Relaxed surfaces of Ba3CoO5 (Pnma)

Miller indices refer to the conventional cell with roughly a = 10.3 Å, b = 8.2 Å, c = 7.5 Å. A slab's termination, or an adsorbate's site, needn't be the most stable one. Unless it was free, the lattice is the bulk crystal's, which may come from another functional.

A (210) slab (36 Ba, 12 Co and 60 O atoms), relaxed in r2SCAN:
108
Lattice="7.4088 0 0 0 19.3529 0 0 0 28.0255" pbc="T T F"
Ba 6.483 1.421 8.067
Ba 4.63 11.098 8.067
O 6.118 6.395 8.243
O 4.995 16.072 8.243
O 1.133 3.107 8.401
O 3.401 7.619 8.373
O 2.572 12.783 8.401
O 0.304 17.296 8.373
Ba 0.776 8.048 8.468
Ba 2.929 17.724 8.468
Ba 3.292 4.743 8.798
Ba 0.412 14.419 8.798
O 5.069 3.087 8.964
O 6.045 12.763 8.964
Co 5 7.438 9.127
Co 6.114 17.115 9.127
O 5.744 9.05 9.489
O 5.369 18.726 9.489
O 2.348 0.61 9.612
O 1.356 10.286 9.612
Co 1.53 2.16 9.868
Co 2.175 11.836 9.868
Ba 6.85 4.695 10.216
Ba 4.264 14.371 10.216
O 7.342 1.743 10.601
O 1.082 6.915 10.574
O 3.771 11.419 10.601
O 2.622 16.592 10.574
O 4.725 6.536 10.722
O 6.388 16.213 10.722
O 2.363 3.289 10.977
O 1.342 12.965 10.977
Ba 4.564 1.489 11.086
Ba 6.549 11.166 11.086
Ba 3.033 8.774 11.272
Ba 0.671 18.451 11.272
Ba 6.678 7.699 12.313
Ba 4.435 17.375 12.313
O 5.11 3.547 12.628
O 6.004 13.223 12.628
Ba 2.876 5.256 12.702
Ba 0.828 14.933 12.702
O 2.657 0.374 12.816
O 1.047 10.051 12.816
O 0.115 5.109 12.951
O 3.589 14.785 12.951
O 6.164 0.192 13.106
O 4.949 9.869 13.106
Ba 0.592 2.195 13.235
Ba 3.113 11.872 13.235
Co 5.991 4.629 13.724
Co 5.122 14.306 13.724
O 2.297 7.614 13.846
O 1.408 17.29 13.846
O 5.112 6.107 14.179
O 6.001 15.784 14.179
Co 1.418 9.092 14.301
Co 2.287 18.768 14.301
Ba 4.295 1.85 14.79
Ba 6.818 11.527 14.79
O 2.46 3.851 14.918
O 1.245 13.528 14.918
O 7.294 8.613 15.074
O 3.82 18.289 15.074
O 6.362 3.671 15.21
O 4.752 13.347 15.21
Ba 4.533 8.465 15.322
Ba 6.581 18.142 15.322
O 1.405 0.497 15.398
O 2.299 10.174 15.398
Ba 0.731 6.022 15.712
Ba 2.973 15.699 15.712
Ba 4.376 4.948 16.754
Ba 6.737 14.624 16.754
Ba 0.86 2.555 16.939
Ba 2.844 12.232 16.939
O 6.067 0.755 17.049
O 5.046 10.432 17.049
O 2.684 7.185 17.303
O 1.02 16.861 17.303
O 3.638 2.302 17.424
O 0.067 11.978 17.424
O 6.327 6.805 17.452
O 4.786 16.481 17.452
Ba 0.559 9.026 17.809
Ba 3.145 18.703 17.809
Co 5.234 1.885 18.157
Co 5.879 11.561 18.157
O 6.053 3.435 18.413
O 5.06 13.111 18.413
O 1.665 4.671 18.536
O 2.04 14.348 18.536
Co 2.409 6.282 18.898
Co 1.295 15.959 18.898
O 1.365 0.958 19.061
O 2.34 10.634 19.061
Ba 4.116 8.979 19.227
Ba 6.997 18.655 19.227
O 4.837 0.938 19.625
Ba 6.634 5.673 19.557
O 6.276 10.614 19.625
Ba 4.479 15.349 19.557
O 4.008 6.101 19.652
O 7.105 15.778 19.652
O 1.291 7.326 19.782
O 2.414 17.002 19.782
Ba 2.779 2.623 19.959
Ba 0.925 12.3 19.959

A (011) slab (24 Ba, 8 Co and 40 O atoms), relaxed in r2SCAN:
72
Lattice="10.4394 0 0 0 11.0127 0 0 0 25.8207" pbc="T T F"
Ba 3.273 0.886 8.13
Ba 1.946 6.349 8.128
O 3.217 3.333 8.289
O 1.995 8.8 8.287
Ba 5.496 4.061 8.363
Ba 10.166 9.552 8.354
O 0.612 0.964 8.842
O 0.021 4.47 8.766
O 5.188 9.988 8.75
O 4.61 6.48 8.857
O 5.945 1.725 9.407
O 9.699 7.224 9.411
O 7.649 5.1 9.632
O 8.002 10.61 9.615
Co 9.415 5.488 9.747
Co 6.236 10.998 9.735
Ba 8.624 2.405 9.972
Ba 7.026 7.913 9.97
Co 0.986 0.535 10.516
Ba 1.909 3.578 10.525
Co 4.229 6.042 10.528
Ba 3.303 9.078 10.492
O 2.771 0.762 10.744
O 2.444 6.263 10.755
O 4.698 4.376 10.932
O 0.523 9.88 10.922
O 5.845 10.503 11.443
O 9.812 4.999 11.456
O 0.113 1.617 11.63
O 5.1 7.125 11.642
Ba 5.02 2.016 12.14
Ba 0.196 7.522 12.144
Ba 7.141 5.154 12.292
Ba 8.514 10.648 12.28
O 7.613 2.41 12.363
O 8.037 7.918 12.354
Ba 1.921 0.353 13.529
O 2.393 3.097 13.458
Ba 3.294 5.871 13.541
O 2.817 8.601 13.467
Ba 10.24 3.49 13.681
Ba 5.415 8.998 13.676
O 5.333 3.889 14.19
O 10.32 9.394 14.179
O 4.592 0.507 14.365
O 0.625 6.016 14.378
O 9.918 1.13 14.888
O 5.742 6.639 14.898
O 7.991 4.744 15.076
O 7.664 10.256 15.065
Ba 7.128 1.928 15.296
Co 6.206 4.972 15.305
Ba 8.523 7.441 15.329
Co 9.449 10.477 15.292
Ba 3.404 3.101 15.848
Ba 1.806 8.606 15.85
Co 4.196 0.018 16.073
Co 1.017 5.521 16.085
O 2.429 0.407 16.189
O 2.782 5.91 16.205
O 0.725 3.782 16.414
O 4.479 9.295 16.409
O 5.832 4.542 16.979
O 9.829 10.039 16.963
O 5.241 1.037 17.054
O 10.408 6.531 17.071
Ba 0.277 1.446 17.457
O 8.437 2.173 17.532
Ba 4.946 6.967 17.466
O 7.215 7.719 17.534
Ba 8.493 4.62 17.691
Ba 7.166 10.17 17.693

A (201) slab (36 Ba, 12 Co and 60 O atoms), relaxed in r2SCAN:
108
Lattice="8.1479 0 0 0 18.1258 0 0 0 31.0547" pbc="T T F"
O 2.037 0.594 8.446
O 6.111 12.376 9.18
Ba 0.017 17.684 9.35
Ba 4.057 17.684 9.35
O 2.037 15.664 9.699
Ba 2.037 2.621 9.789
O 6.111 15.49 9.865
Ba 4.179 13.912 10.168
Ba 8.043 13.912 10.168
O 4.531 2.212 10.417
O 7.69 2.212 10.417
O 2.037 5.188 10.733
Co 6.111 11.485 10.682
O 4.619 10.568 11.02
O 7.603 10.568 11.02
Co 6.111 1.796 11.136
Ba 2.037 9.952 11.155
O 6.111 0.021 11.314
O 2.037 18.124 11.277
Co 2.037 16.331 11.379
Ba 6.111 8.352 11.564
Co 2.037 6.66 11.747
O 0.556 7.647 11.713
O 3.518 7.647 11.713
O 6.111 12.862 11.957
O 2.037 12.491 12.171
O 0.527 15.866 12.179
O 3.547 15.866 12.179
Ba 0.017 4.287 12.349
Ba 4.057 4.287 12.349
O 6.111 2.477 12.831
Ba 6.111 15.672 12.765
O 2.037 2.717 12.962
Ba 0.166 0.528 13.22
Ba 3.908 0.528 13.22
O 6.111 6.045 13.241
O 2.037 5.932 13.438
Ba 4.279 11.568 13.542
Ba 7.943 11.568 13.542
O 2.037 9.646 13.85
O 6.111 9.321 13.875
Ba 2.037 14.5 14.11
Ba 0.186 7.675 14.504
Ba 3.888 7.675 14.504
O 6.111 17.604 14.529
O 4.612 14.306 14.735
O 7.61 14.306 14.735
Co 6.111 5.402 14.916
O 2.037 17.403 14.915
O 4.61 4.471 15.139
O 7.612 4.471 15.139
Ba 2.037 3.876 15.387
O 2.037 12.121 15.413
Co 2.037 10.347 15.52
Co 6.111 13.79 15.536
O 6.111 12.016 15.643
Ba 6.111 2.135 15.67
O 0.536 1.539 15.917
O 3.538 1.539 15.917
Co 2.037 0.608 16.141
O 6.111 6.733 16.142
O 0.538 9.831 16.321
O 3.536 9.831 16.321
O 2.037 6.531 16.528
Ba 4.261 16.463 16.552
Ba 7.961 16.463 16.552
Ba 6.111 9.637 16.947
O 6.111 14.491 17.207
O 2.037 14.813 17.182
Ba 0.207 12.571 17.513
Ba 3.867 12.571 17.513
O 6.111 0.079 17.619
Ba 4.239 5.484 17.836
Ba 7.983 5.484 17.836
O 2.037 18.091 17.816
O 6.111 3.292 18.094
O 2.037 3.533 18.225
Ba 2.037 8.464 18.292
Ba 4.091 1.725 18.708
Ba 8.131 1.725 18.708
O 4.602 8.271 18.877
O 7.62 8.271 18.877
O 6.111 11.646 18.892
O 2.037 11.277 19.098
O 4.629 16.491 19.346
O 7.593 16.491 19.346
Co 6.111 17.478 19.311
Ba 2.037 15.785 19.493
O 2.037 5.991 19.74
Co 6.111 7.806 19.677
O 6.111 6.013 19.779
Co 2.037 4.215 19.92
Ba 6.111 14.183 19.9
O 0.545 13.571 20.038
O 3.529 13.571 20.038
O 6.111 0.824 20.324
Co 2.037 12.652 20.374
O 0.458 3.8 20.64
O 3.616 3.8 20.64
Ba 0.103 10.224 20.887
Ba 3.971 10.224 20.887
O 2.037 8.645 21.191
Ba 6.111 3.393 21.267
O 6.111 8.474 21.357
Ba 4.09 6.455 21.706
Ba 8.132 6.455 21.706
O 2.037 11.76 21.876
O 6.111 5.42 22.61

A (010) slab (24 Ba, 8 Co and 40 O atoms), relaxed in r2SCAN:
72
Lattice="7.4088 0 0 0 10.4394 0 0 0 31.6951" pbc="T T F"
Ba 6.865 2.062 8.238
O 6.027 4.678 8.248
Ba 4.248 7.281 8.238
O 5.087 9.897 8.248
O 0.214 0.005 9.688
Co 5.014 4.298 9.662
O 3.491 5.225 9.688
Co 6.099 9.518 9.662
Ba 2.982 0.301 9.75
O 4.786 2.502 9.791
Ba 0.723 5.52 9.75
O 6.328 7.722 9.791
O 0.938 2.964 9.962
O 2.766 8.183 9.962
O 5.856 4.745 11.2
O 5.257 9.964 11.2
Ba 6.606 1.951 11.745
Ba 4.507 7.171 11.745
Ba 2.923 3.4 11.868
Ba 0.782 8.619 11.868
O 2.377 0.6 12.289
O 1.328 5.82 12.289
O 7.354 0.063 13.774
Co 1.475 0.977 13.781
O 1.088 2.747 13.798
Ba 6.537 4.98 13.827
O 3.759 5.283 13.774
Co 2.229 6.197 13.781
O 2.616 7.967 13.798
Ba 4.576 10.199 13.827
O 5.005 2.367 13.905
O 6.108 7.586 13.905
O 2.318 0.594 15.294
O 1.387 5.814 15.294
Ba 3.137 3.301 15.608
Ba 0.567 8.521 15.608
Ba 6.841 1.917 16.087
Ba 4.272 7.137 16.087
O 6.021 4.625 16.401
O 5.092 9.845 16.401
O 1.297 2.852 17.794
O 2.408 8.072 17.794
Ba 2.833 0.239 17.87
O 4.792 2.472 17.896
Co 5.178 4.241 17.913
O 3.648 5.155 17.919
Ba 0.871 5.458 17.87
O 6.321 7.691 17.896
Co 5.935 9.461 17.913
O 0.056 10.374 17.919
O 6.078 4.619 19.406
O 5.035 9.839 19.406
Ba 6.63 1.82 19.825
Ba 4.483 7.039 19.825
Ba 2.904 3.268 19.952
Ba 0.801 8.488 19.952
O 2.152 0.475 20.495
O 1.552 5.694 20.495
O 4.643 2.256 21.735
O 6.47 7.476 21.735
O 1.082 2.717 21.905
Ba 6.685 4.919 21.945
O 2.623 7.937 21.905
Ba 4.428 10.139 21.945
Co 1.31 0.921 22.033
O 3.917 5.214 22.006
Co 2.394 6.141 22.033
O 7.196 10.433 22.006
O 2.323 0.541 23.447
O 1.382 5.761 23.447
Ba 3.161 3.158 23.458
Ba 0.544 8.377 23.458

A (101) slab (24 Ba, 8 Co and 40 O atoms), relaxed in r2SCAN:
72
Lattice="8.1479 0 0 0 12.8013 0 0 0 28.6297" pbc="T T F"
O 2.037 12.33 8.384
Ba 6.111 7.673 8.751
Ba 2.037 1.846 9.058
O 2.037 4.645 9.103
O 0.439 7.133 9.291
O 3.635 7.133 9.291
Co 2.037 6.392 9.509
Ba 0.001 11.566 9.564
Ba 4.073 11.566 9.564
O 4.543 1.796 9.796
O 7.679 1.796 9.796
O 6.111 9.756 9.847
Co 6.111 1.582 10.604
O 2.037 9.984 10.674
Ba 0.019 4.382 10.871
Ba 4.054 4.382 10.871
O 6.111 6.384 11.137
O 2.037 0.043 11.288
O 6.111 12.745 11.34
O 2.037 6.272 11.397
Ba 0.27 8.238 11.804
Ba 3.804 8.238 11.804
O 6.111 2.781 11.998
O 2.037 3.096 12.048
Co 2.037 11.203 11.988
Ba 0.174 1.138 12.936
Ba 3.9 1.138 12.936
Co 6.111 6.341 12.931
O 0.513 11.008 12.88
O 3.561 11.008 12.88
O 4.61 5.542 13.458
O 7.612 5.542 13.458
Ba 6.111 10.98 13.522
O 6.111 8.026 13.59
Ba 2.037 5 13.891
O 2.037 8.014 13.968
O 6.111 0.497 14.668
Ba 6.111 3.51 14.746
O 2.037 0.484 15.047
Ba 2.037 10.332 15.116
O 0.536 2.968 15.177
O 3.538 2.968 15.177
Co 2.037 2.169 15.705
Ba 4.249 7.372 15.702
Ba 7.973 7.372 15.702
O 4.587 10.303 15.757
O 7.635 10.303 15.757
O 6.111 5.414 16.587
O 2.037 5.73 16.639
Co 6.111 10.108 16.649
Ba 4.344 0.273 16.834
Ba 7.878 0.273 16.834
O 6.111 2.239 17.24
O 2.037 8.567 17.297
O 6.111 8.467 17.35
O 2.037 2.126 17.499
Ba 4.094 4.129 17.766
Ba 8.128 4.129 17.766
Co 2.037 6.929 18.033
O 6.111 11.328 17.963
O 0.469 6.714 18.841
O 3.605 6.714 18.841
O 2.037 11.558 18.788
Co 6.111 2.119 19.128
Ba 4.075 9.746 19.074
Ba 8.147 9.746 19.074
O 4.513 1.379 19.346
O 7.709 1.379 19.346
O 6.111 3.866 19.534
Ba 6.111 6.665 19.582
Ba 2.037 0.838 19.886
O 6.111 8.982 20.253

A (122) slab (48 Ba, 16 Co and 80 O atoms), relaxed in r2SCAN:
144
Lattice="11.0127 0 0 4.9843 21.5865 0 0 0 27.7333" pbc="T T F"
Ba 1.404 0.723 8.138
O 14.289 17.751 8.11
Ba 4.461 2.981 8.468
O 6.45 1.026 8.639
O 1.987 3.001 8.629
Co 4.787 18.263 8.577
O 5.585 19.755 8.56
Ba 10.309 4.219 8.722
O 9.974 1.4 8.8
O 7.865 4.224 8.938
O 10.771 19.709 8.856
O 3.695 0.233 9.114
Ba 8.217 18.723 9.08
Ba 13.347 20.436 9.195
Co 10.393 21.385 9.365
Ba 7.047 6.376 9.514
O 4.581 5.428 9.73
O 5.529 17.322 9.741
O 12.074 5.984 9.861
O 9.296 16.818 10.167
Co 10.383 1.4 10.52
Ba 13.85 16.309 10.481
Ba 12.679 11.238 10.638
Ba 7.409 2.433 10.681
O 9.336 6.695 10.711
O 1.012 0.771 10.783
Ba 5.105 13.141 10.948
Co 11.092 6.833 11.047
O 13.493 13.562 10.955
O 4.67 2.895 11.092
O 6.766 11.027 11.111
Ba 9.827 14.579 11.124
O 10.886 21.353 11.12
O 10.229 3.081 11.189
Ba 1.866 3.746 11.208
O 13.593 18.796 11.161
Co 4.951 4.676 11.287
O 5.956 8.163 11.28
O 11.567 8.565 11.316
O 10.188 11.704 11.285
Ba 10.826 18.518 11.266
O 9.27 0.294 11.37
Ba 3.165 7.558 11.352
O 3.936 10.336 11.508
O 7.384 14.161 11.526
O 7.884 19.363 11.521
Ba 5.206 19.829 11.569
O 6.623 4.98 11.824
Ba 8.725 9.11 11.829
Co 5.642 9.862 11.796
Ba 3.368 0.399 11.924
Ba 7.072 16.624 11.983
O 4.46 15.765 12.418
O 12.066 16.232 12.467
O 3.864 5.276 12.564
O 11.534 6.019 12.621
Ba 9.004 5.071 13.045
Co 10.585 11.708 13.001
O 12.315 11.291 13.265
O 9.341 16.499 13.332
Ba 12.391 21.199 13.333
Ba 7.499 12.515 13.437
O 6.104 9.86 13.56
O 4.774 13.129 13.644
Ba 13.018 13.94 13.563
Ba 10.514 1.663 13.706
O 2.356 2.597 13.729
Ba 5.857 7.062 13.736
O 10.285 13.328 13.714
O 7.852 2.106 13.795
Co 11.004 16.753 13.83
O 6.414 21.159 13.827
O 3.166 7.99 13.931
O 9.589 10.522 13.899
Co 4.999 14.929 13.896
Ba 5.161 3.033 13.99
O 8.661 7.498 13.997
Ba 11.517 8.432 14.02
O 5.717 18.353 14.013
O 11.229 18.553 14.082
O 4.914 0.235 14.166
Ba 13.997 17.742 14.163
Ba 8.504 19.167 14.289
Ba 3.612 10.483 14.394
O 6.662 15.183 14.394
O 14.7 20.39 14.461
Ba 2.014 5.024 14.681
Co 5.418 19.973 14.725
O 10.496 4.076 15.105
O 7.154 4.819 15.162
O 3.937 15.45 15.259
O 11.543 15.916 15.308
Ba 8.93 15.058 15.743
Ba 7.65 9.696 15.802
Co 5.376 0.233 15.93
Ba 2.293 0.985 15.897
O 4.395 5.115 15.902
Ba 10.796 11.853 16.157
O 8.118 12.318 16.206
O 8.618 17.52 16.2
O 12.067 21.346 16.218
O 10.464 1.53 16.41
O 5.062 1.932 16.446
Ba 7.854 2.538 16.374
Co 6.067 5.419 16.44
O 12.76 9.801 16.356
O 5.815 19.978 16.441
Ba 9.152 6.349 16.518
O 11.802 7.014 16.537
Ba 5.176 13.164 16.461
O 6.348 7.2 16.634
O 5.116 10.328 16.607
O 13.422 12.885 16.565
Ba 6.176 17.102 16.602
O 9.236 20.654 16.615
Co 10.939 3.262 16.679
O 13.522 18.119 16.771
Ba 10.897 18.541 16.778
O 10.006 9.324 16.943
O 1.681 3.4 17.015
Ba 3.609 7.662 17.046
Ba 14.336 20.444 17.088
Co 11.648 8.695 17.206
Ba 13.165 15.372 17.245
O 6.707 14.864 17.559
O 9.956 4.111 17.865
O 6.437 4.667 17.997
O 10.473 14.36 17.986
Ba 3.971 3.719 18.212
Co 5.609 10.296 18.361
Ba 2.656 11.245 18.531
O 7.324 9.863 18.612
Ba 7.785 12.959 18.646
O 3.153 5.871 18.788
O 12.057 8.696 18.926
O 5.232 11.972 18.871
Ba 11.722 5.876 19.005
O 9.031 7.094 19.097
O 4.568 9.07 19.087
Co 11.215 13.419 19.149
O 10.418 11.927 19.166
Ba 6.557 7.114 19.258
Ba 9.614 9.373 19.588
O 12.727 13.93 19.617

A (111) slab (36 Ba, 12 Co and 60 O atoms), relaxed in r2SCAN:
108
Lattice="11.0127 0 0 4.9843 11.7911 0 0 0 31.0367" pbc="T T F"
O 14.385 9.131 7.968
Co 4.895 9.569 8.475
O 5.722 11.028 8.698
Ba 1.666 2.083 8.929
Ba 8.272 9.805 9.004
O 10.843 10.733 9.095
O 5.596 8.401 9.44
O 6.697 1.744 9.502
O 10.164 2.396 9.612
Ba 13.434 11.42 9.553
O 3.849 1.058 9.731
Ba 5.087 3.878 9.694
O 9.25 7.643 9.736
O 2.47 4.271 9.775
Co 5.521 0.492 9.927
Ba 13.889 7.166 9.916
Ba 9.79 5.225 10.136
O 7.374 4.769 10.532
Ba 10.754 9.089 11.182
O 13.657 9.362 11.227
Co 10.475 1.985 11.294
Ba 7.094 7.112 11.438
O 1.174 1.467 11.467
O 7.963 9.94 11.514
O 4.509 6.12 11.626
O 5.969 0.113 11.655
Ba 5.36 10.424 11.671
O 12.024 6.572 11.786
O 9.443 0.624 11.864
Ba 7.437 2.688 12.016
O 4.744 3.255 12.316
O 10.21 3.406 12.373
Ba 1.947 4.054 12.384
Ba 3.452 0.572 12.524
Co 4.97 4.958 12.905
O 9.308 6.773 12.886
Co 11.036 6.839 13.264
O 6.576 5.086 13.643
Ba 14.087 7.751 13.679
O 5.776 8.383 13.725
Ba 12.529 11.199 13.668
O 11.335 8.521 13.908
O 6.517 11.171 14.15
O 3.837 5.202 14.263
Ba 10.649 1.44 14.478
O 11.55 5.725 14.534
Ba 8.569 8.919 14.464
O 7.941 1.793 14.638
O 14.837 10.333 14.622
O 9.905 11.601 14.637
Ba 8.932 4.779 14.784
Co 5.522 9.83 14.775
O 2.461 2.289 14.853
Ba 5.192 2.68 15.167
Ba 5.818 6.557 15.879
O 8.547 6.949 16.189
Ba 2.077 4.459 16.262
Co 10.472 11.199 16.269
O 14.08 7.445 16.403
O 6.089 9.428 16.407
O 12.17 10.696 16.421
O 10.473 3.513 16.509
Ba 2.44 0.319 16.582
Ba 11.373 7.798 16.568
O 7.173 4.035 16.781
O 9.476 9.857 16.894
O 10.687 0.716 17.136
O 5.234 0.855 17.32
Ba 7.935 1.486 17.368
O 4.434 4.152 17.4
Ba 14.476 9.83 17.377
Co 10.987 2.399 17.779
Co 6.04 4.28 18.14
O 1.702 2.464 18.157
Ba 7.557 8.666 18.521
Ba 9.063 5.183 18.662
O 11.812 5.832 18.671
O 6.266 5.983 18.728
Ba 3.572 6.551 19.03
O 12.578 8.615 19.179
O 9.999 2.666 19.258
O 6.501 3.117 19.418
O 5.041 9.124 19.388
Ba 10.632 10.604 19.374
O 8.029 11.089 19.53
Ba 3.915 2.127 19.608
O 9.835 7.771 19.577
Co 11.547 7.253 19.75
O 13.352 11.668 19.813
Ba 0.256 0.149 19.862
O 3.636 4.469 20.512
Ba 12.233 4.014 20.909
Ba 8.133 2.072 21.128
Co 5.488 8.746 21.116
O 1.76 1.595 21.307
O 8.539 4.967 21.268
O 7.16 8.177 21.312
Ba 5.923 5.361 21.352
O 11.859 6.843 21.431
O 4.311 7.495 21.541
Ba 13.573 9.61 21.49
O 5.413 0.836 21.602
O 5.151 10.296 21.948
Ba 7.721 11.225 22.041
Ba 9.343 7.154 22.115
O 10.268 10 22.345
Co 11.097 11.459 22.568
O 7.636 0.105 23.073

A (212) slab (48 Ba, 16 Co and 80 O atoms), relaxed in r2SCAN with the first 58 atoms held:
144
Lattice="12.8013 0 0 -4.2879 17.3798 0 0 0 27.193" pbc="T T F"
O 1.989 15.486 11.514
O 5.556 4.09 11.601
Co 6.362 2.511 11.677
O 2.957 8.476 11.712
Ba 0.191 13.166 11.693
O 0.491 6.974 11.996
Ba 7.318 9.365 12.009
O 10.317 9.707 11.982
Co 6.893 15.681 12.041
Ba 10.955 2.673 12.114
O -1.25 15.701 12.096
Ba 10.36 7.067 12.246
Co -2.668 11.439 12.319
O 5.475 11.419 12.264
O 10.997 0.033 12.378
Ba 1.195 0.375 12.351
O 8.023 2.766 12.365
O 5.556 1.264 12.648
Co 2.151 7.229 12.683
Ba 4.035 13.954 12.668
O 2.957 5.65 12.76
O 2.237 11.634 12.846
Ba 0.191 9.721 12.97
O 8.512 11.696 13.012
O 0.481 3.09 13.238
Ba 3.576 3.153 13.407
O 6.709 14.587 13.426
Ba 7.318 5.17 13.565
O 5.654 7.58 13.631
O -1.428 11.9 13.562
Ba -3.093 14.31 13.628
O 10.317 4.893 13.767
Ba 0.65 16.328 13.786
O 3.744 16.39 13.955
O 8.515 7.784 14.181
Ba 4.035 9.759 14.223
O 1.989 7.846 14.347
O 1.268 13.83 14.433
O 2.957 0.836 14.545
Ba 0.191 5.526 14.525
Co 2.075 12.251 14.51
Ba 7.318 1.726 14.842
O 10.317 2.067 14.814
O -3.797 16.714 14.828
Co 6.893 8.041 14.874
O -1.25 8.062 14.929
Ba 6.667 12.413 14.947
O 5.475 3.779 15.097
Ba 6.072 16.807 15.079
Co 10.133 3.799 15.152
O 6.709 9.773 15.211
Ba 9.709 10.115 15.183
O 3.735 12.506 15.197
Ba 4.035 6.315 15.5
O 1.268 11.004 15.481
Co -2.137 16.969 15.516
O -1.331 15.39 15.592
O 2.237 3.995 15.679
O 1.808 2.695 8
Ba 11.981 3.266 7.971
O 9.961 5.192 8.007
Ba 5.021 14.213 8.404
O 7.636 14.734 8.62
O -0.03 5.608 8.686
O 6.532 5.152 8.757
Ba 4.314 3.839 8.889
Ba 8.009 7.238 8.852
O 5.598 11.798 8.878
O 3.106 15.948 8.94
Co 6.47 10.272 8.97
Co 11.082 5.923 9.184
O -2.478 17.252 9.25
O 10.107 1.747 9.289
Ba 7.349 17.074 9.287
Co 1.716 1.651 9.403
Ba 8.382 3.63 9.442
Ba -1.857 10.192 9.442
O 0.331 14.661 9.398
O 10.752 7.647 9.503
Ba 1.282 7.751 9.527
O 8.167 10.28 9.464
Ba -2.49 14.769 9.5
O 5.649 8.841 9.561
O 3.007 5.774 9.673
Co 2.083 14.801 9.803
O 6.431 1.816 10.03
O 3.02 13.295 10.035
O 0.086 1.974 10.129
Ba 0.174 17.263 10.307
O 0.391 10.168 10.418
O 10.895 4.87 10.64
Ba 3.58 10.822 10.572
O 2.926 2.151 10.656
Ba 7.352 12.776 10.755
O 5.645 15.223 10.812
Ba 1.144 4.487 10.945
O -2.447 12.492 10.878
Ba 4.982 6.636 10.984
O 7.89 6.901 11.276
Ba 3.914 17.314 11.292
O 8.539 15.43 11.39
O 8.489 4.051 15.805
Ba 0.312 2.166 15.899
O 9.137 12.577 15.915
Ba -0.758 12.844 16.21
Ba 3.08 14.994 16.249
O 6.672 6.986 16.313
O 11.382 4.257 16.381
Ba 9.676 6.706 16.432
O 1.298 17.325 16.538
Ba 0.647 8.659 16.621
O 6.129 14.611 16.554
O 3.835 9.305 16.773
Ba 4.048 2.209 16.887
O 8.426 0.13 17.065
O 2.08 0.287 17.162
O 1.208 6.183 17.161
Co 2.146 4.678 17.39
O 1.222 13.7 17.521
O -1.424 10.632 17.627
Ba 6.704 4.705 17.684
O 8.86 9.187 17.724
Ba 2.945 11.731 17.667
O 6.273 11.833 17.69
Co 6.794 0.447 17.791
O 3.897 4.817 17.794
Ba 6.083 9.29 17.75
Ba 8.649 15.846 17.751
O 11.201 0.362 17.907
O 6.695 2.225 17.944
Ba 9.681 2.401 17.907
Co 5.945 13.558 18.009
Co -2.245 9.203 18.222
O 1.124 3.53 18.253
O -1.373 7.675 18.315
Ba 9.026 12.249 18.343
Ba -0.093 15.628 18.311
O -2.306 14.325 18.432
O 4.255 13.872 18.508
O 9.392 4.735 18.583
Ba -0.786 5.264 18.788
O 7.065 14.29 19.186
Ba 5.045 16.214 19.223
O 2.419 16.783 19.194
